Relaxed crystal structures

VCoP (Pnma), relaxed in PBEsol:
{"group": "Pnma", "cell": {"a": 5.793, "b": 3.466, "c": 6.609}, "sites": [["V", "4c", 0.0289, 0.25, 0.1689], ["Co", "4c", 0.1433, 0.25, 0.561], ["P", "4c", 0.2668, 0.25, 0.8748]]}

NiPS (Pmn21), relaxed in r2SCAN:
{"group": "Pmn2_1", "cell": {"a": 3.463, "b": 4.588, "c": 5.495}, "sites": [["Ni", "2a", 0, 0.762, 0], ["P", "2a", 0, 0.944, 0.3839], ["S", "2a", 0, 0.5695, 0.6142]]}

VSiP (P4/nmm), relaxed in r2SCAN:
{"group": "P4/nmm", "origin": 2, "cell": {"a": 3.303, "c": 7.265}, "sites": [["Si", "2a", 0.75, 0.25, 0], ["V", "2c", 0.25, 0.25, 0.2631], ["P", "2c", 0.25, 0.25, 0.6065]]}

NbFeP (Pnma), relaxed in PBEsol:
{"group": "Pnma", "cell": {"a": 6.085, "b": 3.559, "c": 6.877}, "sites": [["Nb", "4c", 0.0215, 0.25, 0.1768], ["Fe", "4c", 0.1414, 0.25, 0.5622], ["P", "4c", 0.2783, 0.25, 0.8816]]}
